Relaxed crystal structures

NaDyCu6O8 (Pm-3), relaxed in r2SCAN+U:
{"group": "Pm-3", "cell": {"a": 5.538}, "sites": [["Na", "1a", 0, 0, 0], ["Dy", "1b", 0.5, 0.5, 0.5], ["Cu", "6f", 0.2437, 0, 0.5], ["O", "8i", 0.2553, 0.2553, 0.2553]]}

Na3Dy4Cu24PdO32 (Imm2), relaxed in r2SCAN+U:
{"group": "Imm2", "cell": {"a": 11.094, "b": 11.143, "c": 11.152}, "sites": [["Pd", "2a", 0, 0, 0.0897], ["Na", "2a", 0, 0, 0.5051], ["Na", "2b", 0, 0.5, -0.0032], ["Na", "2b", 0, 0.5, 0.5013], ["Dy", "8e", 0.2509, 0.2504, 0.2509], ["Cu", "4c", 0.1291, 0, 0.2705], ["Cu", "4c", 0.3766, 0, 0.2498], ["Cu", "4c", 0.1211, 0, 0.752], ["Cu", "4c", 0.3778, 0, 0.75], ["Cu", "8e", 0.2505, 0.1212, -0.0036], ["Cu", "8e", 0.2504, 0.1229, 0.502], ["Cu", "4d", 0, 0.2584, 0.1182], ["Cu", "4d", 0, 0.2543, 0.38], ["Cu", "4d", 0, 0.2501, 0.6235], ["Cu", "4d", 0, 0.2483, 0.8764], ["O", "8e", 0.1251, 0.1293, 0.1195], ["O", "8e", 0.1289, 0.1351, 0.3785], ["O", "8e", 0.1276, 0.1278, 0.6294], ["O", "8e", 0.1304, 0.1302, 0.8689], ["O", "8e", 0.3703, 0.128, 0.1274], ["O", "8e", 0.3724, 0.128, 0.3723], ["O", "8e", 0.3713, 0.1264, 0.6283], ["O", "8e", 0.3726, 0.1255, 0.8711]]}

Na3Dy4Cu24AuO32 (Im-3), relaxed in r2SCAN+U:
{"group": "Im-3", "cell": {"a": 11.11}, "sites": [["Na", "6b", 0, 0.5, 0.5], ["Dy", "8c", 0.25, 0.25, 0.25], ["Cu", "24g", 0, 0.1223, 0.2508], ["Cu", "24g", 0, 0.3783, 0.2499], ["Au", "2a", 0, 0, 0], ["O", "16f", 0.1308, 0.1308, 0.1308], ["O", "48h", 0.1272, 0.3723, 0.3723]]}

Na3Dy4Cu24ZnO32 (I23), relaxed in r2SCAN+U:
{"group": "I23", "cell": {"a": 11.076}, "sites": [["Na", "6b", 0, 0.5, 0.5], ["Dy", "8c", 0.2472, 0.2472, 0.2472], ["Cu", "24f", 0.0028, 0.2503, 0.6222], ["Cu", "24f", 0.0034, 0.2507, 0.8791], ["Zn", "2a", 0, 0, 0], ["O", "8c", 0.1137, 0.1137, 0.1137], ["O", "8c", 0.3678, 0.3678, 0.3678], ["O", "24f", 0.1248, 0.3704, 0.3712], ["O", "24f", 0.1257, 0.1271, 0.3677]]}

Na3Dy4BiCu24O32 (Im-3), relaxed in r2SCAN+U:
{"group": "Im-3", "cell": {"a": 11.148}, "sites": [["Na", "6b", 0, 0.5, 0.5], ["Dy", "8c", 0.25, 0.25, 0.25], ["Bi", "2a", 0, 0, 0], ["Cu", "24g", 0, 0.1242, 0.2554], ["Cu", "24g", 0, 0.3777, 0.2501], ["O", "16f", 0.1268, 0.1268, 0.1268], ["O", "48h", 0.1273, 0.3709, 0.3717]]}

Na3Dy4Cu24PtO32 (Cm), relaxed in r2SCAN+U:
{"group": "Im", "cell": {"a": 11.035, "b": 11.231, "c": 11.2, "beta": 91.91}, "sites": [["Pt", "2a", 0.0084, 0, 0.1053], ["Na", "2a", -0.0071, 0, 0.5174], ["Na", "2a", 0.5004, 0, 0.4954], ["Na", "2a", 0.4993, 0, 0.0026], ["Dy", "4b", 0.25, 0.2496, 0.2497], ["Dy", "4b", 0.7488, 0.2504, 0.2506], ["Cu", "2a", 0.116, 0, 0.3105], ["Cu", "2a", 0.8733, 0, 0.2788], ["Cu", "2a", 0.3728, 0, 0.2537], ["Cu", "2a", 0.624, 0, 0.2456], ["Cu", "2a", 0.123, 0, 0.7459], ["Cu", "2a", 0.8783, 0, 0.7606], ["Cu", "2a", 0.3771, 0, 0.7541], ["Cu", "2a", 0.6241, 0, 0.7453], ["Cu", "4b", 0.2488, 0.1231, -0.0056], ["Cu", "4b", 0.7508, 0.1203, -0.0024], ["Cu", "4b", 0.251, 0.1268, 0.503], ["Cu", "4b", 0.7497, 0.1232, 0.5027], ["Cu", "4b", -0.0018, 0.2609, 0.1153], ["Cu", "4b", 0.0012, 0.2603, 0.3834], ["Cu", "4b", -0.0026, 0.2507, 0.6229], ["Cu", "4b", 0.0021, 0.2484, 0.8774], ["O", "4b", 0.1229, 0.1392, 0.1081], ["O", "4b", 0.8778, 0.126, 0.1286], ["O", "4b", 0.1308, 0.151, 0.3781], ["O", "4b", 0.8734, 0.1345, 0.3837], ["O", "4b", 0.1262, 0.1296, 0.6259], ["O", "4b", 0.8719, 0.1264, 0.6354], ["O", "4b", 0.1308, 0.1296, 0.8615], ["O", "4b", 0.8705, 0.1318, 0.8742], ["O", "4b", 0.3685, 0.1271, 0.1308], ["O", "4b", 0.6294, 0.1285, 0.1244], ["O", "4b", 0.3736, 0.1288, 0.375], ["O", "4b", 0.6292, 0.1269, 0.3679], ["O", "4b", 0.3705, 0.1253, 0.6331], ["O", "4b", 0.6277, 0.1252, 0.6243], ["O", "4b", 0.3726, 0.1259, 0.8744], ["O", "4b", 0.628, 0.1205, 0.8674]]}

Na3Dy4Cu24PdO32 (Cm), relaxed in r2SCAN+U:
{"group": "Im", "cell": {"a": 11.062, "b": 11.158, "c": 11.188, "beta": 90.35}, "sites": [["Pd", "2a", 0.0078, 0, 0.0925], ["Na", "2a", -0.0017, 0, 0.5071], ["Na", "2a", 0.4978, 0, 0.4967], ["Na", "2a", 0.5013, 0, 0.0017], ["Dy", "4b", 0.2498, 0.2493, 0.251], ["Dy", "4b", 0.7484, 0.251, 0.2508], ["Cu", "2a", 0.1262, 0, 0.2829], ["Cu", "2a", 0.8746, 0, 0.2685], ["Cu", "2a", 0.3766, 0, 0.2507], ["Cu", "2a", 0.6224, 0, 0.2492], ["Cu", "2a", 0.1191, 0, 0.7516], ["Cu", "2a", 0.8783, 0, 0.7525], ["Cu", "2a", 0.3785, 0, 0.7486], ["Cu", "2a", 0.6214, 0, 0.7515], ["Cu", "4b", 0.2525, 0.1236, -0.0051], ["Cu", "4b", 0.7523, 0.1216, -0.0021], ["Cu", "4b", 0.2485, 0.1266, 0.5026], ["Cu", "4b", 0.7472, 0.1237, 0.5021], ["Cu", "4b", 0.0005, 0.259, 0.1168], ["Cu", "4b", -0.0001, 0.2561, 0.3815], ["Cu", "4b", -0.0005, 0.2503, 0.6228], ["Cu", "4b", -0.0002, 0.2483, 0.8772], ["O", "4b", 0.1264, 0.136, 0.1123], ["O", "4b", 0.8777, 0.125, 0.1258], ["O", "4b", 0.128, 0.1419, 0.3798], ["O", "4b", 0.8695, 0.1322, 0.3783], ["O", "4b", 0.1264, 0.1276, 0.6296], ["O", "4b", 0.8711, 0.1278, 0.6297], ["O", "4b", 0.1313, 0.1305, 0.8677], ["O", "4b", 0.8705, 0.1295, 0.8692], ["O", "4b", 0.3711, 0.1275, 0.128], ["O", "4b", 0.6312, 0.1278, 0.1273], ["O", "4b", 0.3709, 0.1283, 0.3733], ["O", "4b", 0.6263, 0.1272, 0.3708], ["O", "4b", 0.3702, 0.1276, 0.6278], ["O", "4b", 0.6273, 0.1244, 0.6296], ["O", "4b", 0.3735, 0.1252, 0.8693], ["O", "4b", 0.6292, 0.1241, 0.873]]}

Na3Dy4Cu24BeO32 (R3), relaxed in r2SCAN+U:
{"group": "R3", "cell": {"a": 15.34, "c": 9.974}, "sites": [["Na", "9b", 0.0004, 0.5002, 0], ["Dy", "3a", 0, 0, 0.4928], ["Dy", "9b", 0.0016, 0.5007, 0.4977], ["Cu", "9b", 0.0031, 0.628, 0.2506], ["Cu", "9b", 0.0054, 0.1299, 0.2529], ["Cu", "9b", 0.0376, 0.8442, 0.0818], ["Cu", "9b", 0.0395, 0.3345, 0.0827], ["Cu", "9b", 0.0399, 0.21, 0.5813], ["Cu", "9b", 0.1323, 0.1246, 0.7365], ["Cu", "9b", 0.161, 0.7091, 0.077], ["Cu", "9b", 0.1766, 0.4654, 0.5854], ["Be", "3a", 0, 0, 0.8968], ["O", "3a", 0, 0, 0.2649], ["O", "3a", 0, 0, 0.7281], ["O", "9b", 0.002, 0.2426, 0.7578], ["O", "9b", 0.0017, 0.7472, 0.7546], ["O", "9b", 0.0124, 0.5055, 0.7267], ["O", "9b", 0.0597, 0.9314, 0.9158], ["O", "9b", 0.0775, 0.4107, 0.9149], ["O", "9b", 0.0834, 0.1673, 0.4203], ["O", "9b", 0.087, 0.6672, 0.9088], ["O", "9b", 0.167, 0.3343, 0.5957], ["O", "9b", 0.1705, 0.0862, 0.5673], ["O", "9b", 0.174, 0.0796, 0.0956]]}

NaDyCu6O8 (Pm-3), relaxed in r2SCANh:
{"group": "Pm-3", "cell": {"a": 5.517}, "sites": [["Na", "1a", 0, 0, 0], ["Dy", "1b", 0.5, 0.5, 0.5], ["Cu", "6f", 0.2443, 0, 0.5], ["O", "8i", 0.2551, 0.2551, 0.2551]]}
